Relaxed structures: Pnma CaZrO3(001) on Pnma GdScO3(001)

1 cell of CaZrO3(001) on 1 of GdScO3(001), with [100] along [100]; the film is strained by −0.4% and −1.1% in the plane and +0.6% along its normal. The learned potential PET-MAD placed the film on the substrate, for up to three pairs of terminations. DFT then relaxed up to 6 Å on each side of the interface, with the rest of the substrate held and the rest of the film rigid, and the same atoms of each slab alone.

The interface (14 Ca, 14 Gd, 84 O, 14 Sc and 14 Zr atoms), relaxed in r2SCAN+rVV10:
140
Lattice="5.7402 0 0 0 7.9097 0 0 0 50.4" pbc="T T F"
O 2.095 0.186 6.527
O 2.091 3.765 6.521
O 0.332 5.931 6.782
Gd 3.09 1.98 7.253
Sc 0.225 3.996 7.297
Gd 2.606 5.934 7.301
Sc 0.225 7.867 7.303
O 5.368 1.976 7.573
O 4.079 4.5 8.366
O 4.083 7.359 8.368
O 1.089 4.39 9.055
O 1.095 7.461 9.053
O 2.531 1.977 9.323
Gd 5.375 5.927 9.834
Sc 2.909 3.97 9.996
Sc 2.911 7.892 9.997
Gd 0.374 1.979 10.109
O 3.208 5.932 10.701
O 4.622 0.579 11.039
O 4.623 3.38 11.039
O 1.757 0.512 11.654
O 1.757 3.443 11.654
O 0.299 5.932 12.014
Gd 3.228 1.977 12.595
Sc 0 0 12.694
Sc 0 3.955 12.694
Gd 2.512 5.932 12.794
O 5.441 1.977 13.375
O 3.983 4.467 13.735
O 3.983 7.398 13.735
O 1.113 4.467 14.379
O 1.113 7.398 14.379
O 2.571 1.977 14.74
Gd 5.382 5.932 15.321
Sc 2.87 0 15.42
Sc 2.87 3.955 15.42
Gd 0.358 1.977 15.52
O 3.169 5.932 16.1
O 4.627 0.512 16.461
O 4.627 3.443 16.461
O 1.757 0.512 17.105
O 1.757 3.443 17.105
O 0.299 5.932 17.466
Gd 3.228 1.977 18.046
Sc 0 0 18.146
Sc 0 3.955 18.146
Gd 2.512 5.932 18.245
O 5.441 1.977 18.826
O 3.983 4.467 19.187
O 3.983 7.398 19.187
O 1.112 4.467 19.819
O 1.112 7.397 19.818
O 2.572 1.978 20.2
Gd 5.374 5.933 20.766
Sc 2.862 3.958 20.853
Sc 2.862 7.909 20.853
Gd 0.353 1.979 20.983
O 3.151 5.933 21.517
O 4.613 0.499 21.905
O 4.614 3.46 21.905
O 1.746 0.5 22.534
O 1.746 3.457 22.534
O 0.278 5.934 22.919
Gd 3.246 1.978 23.442
Sc 0 0.011 23.6
Sc 0 3.948 23.601
Gd 2.492 5.935 23.652
O 5.44 1.98 24.188
O 3.944 4.413 24.621
O 3.942 7.459 24.62
O 1.177 4.476 25.237
O 1.176 7.395 25.238
O 2.618 1.98 25.658
Ca 5.436 5.934 26.236
Zr 2.854 3.964 26.347
Zr 2.854 7.907 26.348
Ca 0.278 1.98 26.377
O 3.128 5.935 26.965
O 4.59 0.469 27.432
O 4.591 3.493 27.431
O 1.716 0.48 28.024
O 1.717 3.482 28.024
O 0.248 5.936 28.499
Zr 5.732 0.004 29.118
Ca 3.164 1.981 29.065
Zr 5.732 3.957 29.118
Ca 2.564 5.935 29.211
O 5.486 1.981 29.748
O 4.011 4.414 30.228
O 4.011 7.456 30.229
O 1.142 4.411 30.812
O 1.142 7.46 30.812
O 2.622 1.981 31.306
Ca 5.439 5.935 31.85
Zr 2.865 0.004 31.921
Zr 2.865 3.958 31.92
Ca 0.291 1.981 31.992
O 3.107 5.935 32.535
O 4.588 0.457 33.03
O 4.588 3.505 33.029
O 1.719 0.457 33.615
O 1.717 3.504 33.614
O 0.237 5.936 34.109
Zr 5.736 0.003 34.723
Ca 3.161 1.981 34.652
Zr 5.735 3.958 34.723
Ca 2.569 5.936 34.794
O 5.493 1.981 35.338
O 4.012 4.411 35.831
O 4.012 7.46 35.832
O 1.142 4.411 36.417
O 1.142 7.46 36.417
O 2.622 1.981 36.911
Zr 2.865 0.004 37.526
Zr 2.865 3.958 37.525
Ca 5.439 5.935 37.455
Ca 0.291 1.981 37.597
O 3.107 5.935 38.14
O 4.588 0.457 38.635
O 4.588 3.505 38.634
O 1.692 0.485 39.191
O 1.69 3.477 39.191
O 0.233 5.935 39.726
Ca 3.176 1.982 40.212
Zr 0.034 0.005 40.357
Zr 0.034 3.956 40.356
Ca 2.55 5.936 40.365
O 5.444 1.981 40.984
O 3.894 4.305 41.301
O 3.896 7.563 41.304
O 1.208 4.322 41.986
O 1.21 7.551 41.985
Zr 3.14 4.031 43.11
Zr 3.142 7.843 43.111
Ca 0.228 1.983 43.212
O 2.589 1.982 43.165
Ca 0.287 5.939 43.43
O 2.624 5.937 43.784
O 4.893 0.065 43.94
O 4.893 3.901 43.939

The strained slab of Pnma CaZrO3(001) alone (14 Ca, 42 O and 14 Zr atoms), relaxed in r2SCAN+rVV10:
70
Lattice="5.7402 0 0 0 7.9097 0 0 0 32" pbc="T T F"
O 0.844 4.017 6.786
O 0.846 7.859 6.782
O 3.116 1.982 6.941
Ca 5.449 1.982 7.3
Ca 5.503 5.941 7.518
Zr 2.597 0.077 7.611
Zr 2.596 3.888 7.611
O 3.137 5.937 7.555
O 4.518 0.359 8.739
O 4.515 3.6 8.743
O 1.83 0.366 9.413
O 1.829 3.599 9.414
O 0.295 5.937 9.741
Zr 5.704 0.003 10.372
Ca 3.188 1.983 10.353
Zr 5.703 3.961 10.371
Ca 2.552 5.936 10.52
O 5.506 1.982 10.992
O 4.038 4.441 11.528
O 4.038 7.432 11.527
O 1.142 4.412 12.092
O 1.143 7.46 12.092
O 2.623 1.982 12.586
Ca 5.44 5.936 13.13
Zr 2.866 0.004 13.201
Zr 2.865 3.959 13.2
Ca 0.291 1.982 13.271
O 3.108 5.936 13.815
O 4.589 0.458 14.31
O 4.588 3.505 14.308
O 1.72 0.457 14.894
O 1.718 3.505 14.894
O 0.238 5.936 15.389
Ca 3.162 1.982 15.932
Zr 5.737 0.004 16.003
Zr 5.735 3.959 16.003
Ca 2.57 5.936 16.074
O 5.493 1.982 16.617
O 4.013 4.412 17.111
O 4.012 7.461 17.112
O 1.142 4.412 17.697
O 1.143 7.46 17.697
O 2.623 1.982 18.191
Ca 5.44 5.936 18.734
Zr 2.866 0.004 18.806
Zr 2.865 3.959 18.805
Ca 0.291 1.982 18.876
O 3.108 5.936 19.42
O 4.589 0.458 19.915
O 4.588 3.505 19.913
O 1.693 0.486 20.471
O 1.691 3.477 20.471
O 0.234 5.936 21.006
Ca 3.177 1.982 21.492
Zr 0.035 0.006 21.637
Zr 0.034 3.957 21.636
Ca 2.55 5.937 21.645
O 5.445 1.982 22.263
O 3.894 4.306 22.581
O 3.897 7.564 22.584
O 1.209 4.323 23.266
O 1.211 7.552 23.265
O 2.59 1.983 24.445
Zr 3.141 4.032 24.39
Zr 3.142 7.843 24.391
Ca 0.229 1.984 24.491
Ca 0.288 5.939 24.709
O 2.625 5.938 25.064
O 4.894 0.066 25.22
O 4.893 3.902 25.218
